Relaxed structures: C2/c Nb2O5(111) on I-42m Zr3GeO8(001)

1 cell of Nb2O5(111) on 2 of Zr3GeO8(001), with [1-10] along [110]; the film is strained by +4.6% and −4.7% in the plane and −0.5% along its normal. The learned potential PET-MAD placed the film on the substrate, for up to three pairs of terminations. DFT then relaxed up to 6 Å on each side of the interface, with the rest of the substrate held and the rest of the film rigid, and the same atoms of each slab alone.

The interface (8 Ge, 24 Nb, 124 O and 24 Zr atoms), relaxed in r2SCAN+rVV10:
180
Lattice="5.0088 5.0088 0 -5.0088 5.0088 0 0 0 53.76" pbc="T T F"
O 1.334 1.342 6.714
O -1.346 3.671 6.713
O 3.663 3.671 6.713
O 1.334 6.351 6.714
Ge 2.499 2.505 7.419
Ge 2.499 7.514 7.419
Zr -0.006 5.011 7.65
Zr 5.003 5.011 7.65
O 1.418 3.585 8.382
O -1.429 6.434 8.381
O 3.58 6.434 8.381
O 1.418 8.594 8.382
O 0.961 0.966 9.316
O -0.971 4.044 9.315
O 4.038 4.044 9.315
O 0.961 5.975 9.316
Zr -0.002 2.507 10.205
Zr -2.508 5.012 10.206
Zr 2.501 5.012 10.206
Zr -0.002 7.516 10.205
O -1.531 1.532 11.136
O -3.479 3.48 11.135
O 1.53 3.48 11.135
O -1.531 6.541 11.136
O 1.069 1.069 11.898
O -1.069 3.94 11.898
O 3.94 3.94 11.898
O 1.069 6.078 11.898
Ge 0 0 12.835
Zr -2.504 2.504 12.835
Zr 2.504 2.504 12.835
Ge 0 5.009 12.835
O -1.069 1.069 13.772
O -3.94 3.94 13.772
O 1.069 3.94 13.772
O -1.069 6.078 13.772
O 1.519 1.519 14.497
O -1.519 3.49 14.497
O 3.49 3.49 14.497
O 1.519 6.528 14.497
Zr 0 2.504 15.449
Zr -2.504 5.009 15.449
Zr 2.504 5.009 15.449
Zr 0 7.513 15.449
O -0.985 0.985 16.4
O -4.023 4.023 16.4
O 0.985 4.023 16.4
O -0.985 5.994 16.4
O 1.435 1.435 17.125
O -1.435 3.573 17.125
O 3.573 3.573 17.125
O 1.435 6.444 17.125
Zr 0 0 18.062
Ge -2.504 2.504 18.062
Ge 2.504 2.504 18.062
Zr 0 5.009 18.062
O -1.435 1.435 18.999
O -3.573 3.573 18.999
O 1.435 3.573 18.999
O -1.435 6.444 18.999
O 0.986 0.986 19.724
O -0.986 4.023 19.724
O 4.023 4.023 19.724
O 0.986 5.994 19.724
Zr 0 2.504 20.676
Zr -2.504 5.009 20.676
Zr 2.504 5.009 20.676
Zr 0 7.513 20.676
O -3.47 3.498 21.635
O 1.538 3.472 21.579
O -1.521 6.513 21.619
O 3.49 6.511 21.653
O 1.048 1.074 22.374
O -1.035 3.888 22.366
O 1.037 6.154 22.367
O -1.052 8.924 22.362
Ge 0.012 5.01 23.247
Zr -2.488 2.503 23.332
Zr 2.493 2.495 23.283
Ge 4.987 5.011 23.301
O 1.272 4.081 24.039
O -3.939 3.957 24.244
O -1.118 5.989 24.181
O 3.873 6.015 24.263
O 1.435 1.547 24.976
O -1.469 3.418 25.019
O -1.51 8.414 24.975
O 1.501 6.571 25.161
Zr 2.353 4.848 25.822
Zr -2.421 5.094 25.779
Zr 0.055 7.682 26.01
Zr -0.151 2.268 26.12
O 0.805 3.959 26.572
O -1.25 6.337 26.804
O -3.6 3.885 26.892
O 4.07 5.36 26.928
O -3.637 6.292 27.737
O -1.111 2.789 27.955
O -0.444 8.072 28.336
Nb -4.652 4.777 28.581
O 2.095 3.726 28.68
Nb -2.095 7.024 28.745
O -0.761 5.371 29.015
O 1.916 6.457 29.176
Nb -1.718 2.796 29.638
O -3.14 4.102 29.578
Nb 0.906 4.974 29.661
O -0.609 0.663 29.892
O 0.004 3.285 30.542
O -2.665 6.822 30.46
O 2.287 4.405 31.194
O 0.154 5.959 31.326
O 2.81 7.051 31.652
Nb 3.886 5.163 32.028
O 0.211 8.743 31.991
Nb 1.44 2.771 32.098
O 0.339 1.355 32.451
O -2.073 4.641 32.473
Nb -3.165 3.219 32.843
Nb -0.596 5.86 32.953
O -1.964 7.264 33
O 0.449 4.002 33.255
O 3.218 5.109 33.686
O 0.989 6.634 33.837
O -1.714 2.662 34.397
O -3.947 4.186 34.549
O -1.178 5.293 34.979
O 1.227 2.014 35.285
Nb -0.141 3.419 35.31
Nb 2.407 6.075 35.386
O 1.351 4.628 35.729
O -1.104 7.942 35.794
Nb -2.158 6.496 36.136
O 4.027 5.543 36.239
Nb 0.391 9.151 36.214
O 1.423 7.276 36.543
O -0.817 3.375 36.974
O -3.046 4.9 37.126
O -0.74 5.936 37.685
O 2.035 2.451 37.837
O -0.204 8.568 38.267
O 2.201 5.288 38.573
Nb 0.833 6.693 38.599
Nb -1.628 4.341 38.674
O -2.684 2.894 39.017
O -0.13 1.198 39.082
Nb 3.825 4.761 39.424
Nb 1.365 2.408 39.502
O -0.008 3.809 39.527
O -2.612 5.542 39.831
O 0.157 6.649 40.262
O 2.936 3.165 40.414
O 0.234 9.211 40.973
O 3.009 5.726 41.125
O 0.77 1.824 41.555
O -1.849 3.543 41.9
Nb -3.192 4.932 41.916
Nb -0.66 7.62 41.976
O -1.742 6.179 42.31
O 0.785 4.463 42.439
Nb -0.204 2.959 42.72
Nb 2.338 5.662 42.761
O 0.961 7.086 42.842
O 3.357 3.84 43.068
O -3.907 4.929 43.579
O -1.177 1.443 43.725
O 1.138 2.47 44.289
O -1.203 3.969 44.501
O 1.661 5.104 44.85
O -0.876 6.935 45.022
Nb 2.705 3.299 45.248
Nb 0.381 0.84 45.333
O 4.175 4.528 45.679
Nb 0.528 6.151 45.897
Nb -1.687 3.695 46.167
O -3.173 5.131 46.212
O -0.595 2.159 46.426
O 1.682 7.458 46.516
O 2.155 3.002 46.844
O -0.434 4.976 47.021

The strained slab of C2/c Nb2O5(111) alone (24 Nb and 60 O atoms), relaxed in r2SCAN+rVV10:
84
Lattice="5.0088 5.0088 0 -5.0088 5.0088 0 0 0 33.6" pbc="T T F"
O -3.362 5.844 7.197
O -0.935 2.8 7.372
O -0.445 8.361 7.729
O 1.818 3.648 7.794
O -0.63 5.659 8.018
Nb -2.099 7.117 8.043
Nb -4.311 4.672 8.331
O 2.053 6.302 8.526
Nb 0.851 4.969 8.874
Nb -1.488 2.518 8.966
O -2.904 3.898 9.221
O -0.449 0.706 9.378
O -2.589 6.844 9.712
O 0.092 3.336 9.925
O 2.393 4.376 10.482
O 0.115 5.897 10.629
O 2.868 6.98 11.145
Nb 3.9 5.136 11.441
O 0.254 8.722 11.359
Nb 1.411 2.852 11.483
O 0.428 1.345 11.781
O -2.04 4.651 11.906
Nb -3.112 3.204 12.222
Nb -0.594 5.912 12.292
O -1.94 7.297 12.313
O 0.45 3.991 12.649
O 3.219 5.099 13.08
O 0.99 6.624 13.231
O -1.713 2.651 13.791
O -3.946 4.175 13.943
O -1.177 5.283 14.373
O 1.228 2.004 14.678
Nb -0.14 3.409 14.704
Nb 2.408 6.065 14.779
O 1.352 4.618 15.123
O -1.103 7.931 15.188
Nb -2.157 6.485 15.53
O 4.028 5.533 15.632
Nb 0.392 9.141 15.608
O 1.424 7.266 15.937
O -0.816 3.365 16.368
O -3.045 4.889 16.519
O -0.739 5.926 17.079
O 2.037 2.441 17.231
O -0.203 8.557 17.661
O 2.202 5.278 17.967
Nb 0.834 6.683 17.992
Nb -1.627 4.331 18.068
O -2.683 2.884 18.411
O -0.129 1.188 18.476
Nb 3.826 4.751 18.818
Nb 1.366 2.397 18.896
O -0.007 3.799 18.92
O -2.611 5.532 19.225
O 0.158 6.639 19.656
O 2.937 3.155 19.808
O 0.235 9.201 20.367
O 3.01 5.716 20.519
O 0.771 1.814 20.949
O -1.848 3.533 21.294
Nb -3.191 4.922 21.31
Nb -0.659 7.609 21.369
O -1.741 6.169 21.703
O 0.786 4.453 21.833
Nb -0.203 2.949 22.114
Nb 2.34 5.652 22.155
O 0.962 7.075 22.236
O 3.358 3.83 22.462
O -3.906 4.919 22.973
O -1.176 1.432 23.118
O 1.139 2.46 23.683
O -1.202 3.959 23.895
O 1.662 5.093 24.244
O -0.875 6.925 24.416
Nb 2.706 3.289 24.642
Nb 0.382 0.83 24.727
O 4.176 4.518 25.073
Nb 0.529 6.141 25.291
Nb -1.686 3.685 25.561
O -3.172 5.121 25.606
O -0.594 2.148 25.82
O 1.683 7.448 25.91
O 2.156 2.992 26.237
O -0.433 4.965 26.415

The interface (8 Ge, 24 Nb, 124 O and 24 Zr atoms), relaxed in r2SCAN+rVV10:
180
Lattice="5.0088 5.0088 0 -5.0088 5.0088 0 0 0 53.76" pbc="T T F"
O 1.163 1.177 6.717
O -1.17 3.853 6.718
O 3.839 3.853 6.718
O 1.163 6.186 6.717
Zr -0.005 2.514 7.675
Zr -2.511 5.018 7.674
Zr 2.498 5.018 7.674
Zr -0.005 7.523 7.675
O -1.504 1.508 8.567
O -3.507 3.511 8.565
O 1.502 3.511 8.565
O -1.504 6.517 8.567
O 1.074 1.077 9.392
O -1.073 3.934 9.392
O 1.074 6.085 9.392
O -1.073 8.943 9.392
Ge 0 0 10.303
Zr -2.505 2.506 10.279
Zr 2.503 2.506 10.279
Ge 0 5.009 10.303
O -1.078 1.078 11.215
O -3.929 3.932 11.216
O 1.079 3.932 11.216
O -1.078 6.087 11.215
O 1.519 1.519 11.958
O -1.519 3.49 11.958
O 3.49 3.49 11.958
O 1.519 6.528 11.958
Zr 0 2.504 12.91
Zr -2.504 5.009 12.91
Zr 2.504 5.009 12.91
Zr 0 7.513 12.91
O -0.985 0.985 13.862
O -4.023 4.023 13.862
O 0.985 4.023 13.862
O -0.985 5.994 13.862
O 1.435 1.435 14.587
O -1.435 3.573 14.587
O 3.573 3.573 14.587
O 1.435 6.444 14.587
Zr 0 0 15.524
Ge -2.504 2.504 15.524
Ge 2.504 2.504 15.524
Zr 0 5.009 15.524
O -1.435 1.435 16.461
O -3.573 3.573 16.461
O 1.435 3.573 16.461
O -1.435 6.444 16.461
O 0.986 0.986 17.186
O -0.986 4.023 17.186
O 4.023 4.023 17.186
O 0.986 5.994 17.186
Zr 0 2.504 18.137
Zr -2.504 5.009 18.137
Zr 2.504 5.009 18.137
Zr 0 7.513 18.137
O -1.519 1.519 19.089
O -3.49 3.49 19.089
O 1.519 3.49 19.089
O -1.519 6.528 19.089
O 1.069 1.069 19.814
O -1.069 3.94 19.814
O 3.94 3.94 19.814
O 1.069 6.078 19.814
Ge 0 0 20.751
Zr -2.504 2.504 20.751
Zr 2.504 2.504 20.751
Ge 0 5.009 20.751
O -1.054 1.104 21.649
O 1.049 3.92 21.676
O -1.062 6.087 21.667
O 1.05 8.949 21.701
O 3.464 3.51 22.405
O -3.462 6.503 22.423
O 1.508 6.534 22.427
O -1.558 3.473 22.504
Zr 0.011 2.432 23.315
Zr -0.027 7.546 23.339
Zr -2.536 4.982 23.439
Zr 2.443 4.998 23.396
O 4.018 5.974 24.231
O 0.855 4.004 24.287
O -1.004 6.032 24.278
O 0.942 9.01 24.37
O 3.505 3.641 25.027
O 1.377 1.429 25.104
O 1.448 6.349 25.087
O -1.669 3.814 25.369
Ge 2.436 2.566 25.946
Zr -0.06 5.068 25.954
Zr 4.925 5.036 26.057
Ge 2.398 7.49 26.096
O -1.269 1.528 26.679
O 1.433 3.755 26.788
O -1.42 6.55 26.804
O 1.014 8.14 26.996
O 3.768 3.985 27.838
O -3.981 5.574 27.857
O 0.461 5.634 28.046
Nb -0.335 7.361 28.518
Nb 2.123 4.599 28.734
O 2.76 6.343 28.863
O 0.661 3.109 29.031
O -2.017 4.064 29.127
Nb -3.351 5.435 29.534
O -1.888 6.725 29.475
Nb -0.968 2.618 29.715
O 0.571 8.228 29.88
O -0.019 0.913 30.474
O 2.63 4.387 30.496
O -0.245 3.6 31.339
O 2.695 7.031 31.253
O -2.858 4.681 31.629
O -0.274 6.388 31.984
Nb 1.056 7.821 32.035
Nb 3.433 5.353 32.095
O 2.022 2.259 32.466
O -0.375 9.024 32.47
Nb -1.899 5.835 32.829
Nb 0.501 3.401 32.973
O 1.886 4.856 33.028
O -0.511 1.618 33.259
O 1.728 7.734 33.69
O -1.051 4.25 33.842
O -3.357 5.287 34.401
O -1.124 6.811 34.553
O 1.116 2.909 34.983
Nb 0.079 1.035 35.315
O 3.719 4.639 35.289
Nb -2.469 3.691 35.39
O -1.413 2.245 35.733
O 1.042 5.558 35.798
Nb 2.095 4.112 36.14
Nb -0.453 6.767 36.218
O 0.919 8.168 36.243
O -1.485 4.893 36.547
O 0.755 0.991 36.978
O -2.025 7.525 37.13
O 0.677 3.553 37.69
O 2.911 5.076 37.841
O 0.142 6.184 38.272
O -2.263 2.905 38.577
Nb -0.895 4.31 38.603
Nb 1.566 1.957 38.678
O -2.387 5.519 39.021
O 0.068 8.832 39.087
Nb 1.122 7.386 39.428
O -0.055 1.425 39.531
Nb 3.582 5.033 39.506
O 2.55 3.158 39.835
O -0.219 4.266 40.267
O 2.01 5.79 40.418
O -0.296 6.827 40.978
O -3.072 3.342 41.13
O 4.177 4.45 41.56
O -3.223 6.168 41.904
Nb -1.879 7.557 41.92
Nb 0.598 5.236 41.98
O 1.68 3.795 42.314
O -0.847 2.079 42.443
Nb 0.142 0.575 42.724
Nb -2.401 3.278 42.765
O -1.023 4.702 42.846
O 1.59 6.466 43.072
O -1.164 7.554 43.583
O -3.894 4.068 43.729
O 3.808 5.096 44.293
O 1.14 1.585 44.505
O -1.724 2.72 44.855
O 0.813 4.551 45.026
Nb 2.241 5.924 45.252
Nb -0.443 8.474 45.337
O 0.771 7.153 45.684
Nb -0.59 3.767 45.901
Nb -3.384 6.32 46.171
O -1.899 7.757 46.217
O -4.476 4.784 46.43
O -1.744 5.074 46.52
O 2.791 5.628 46.848
O 0.371 2.592 47.025
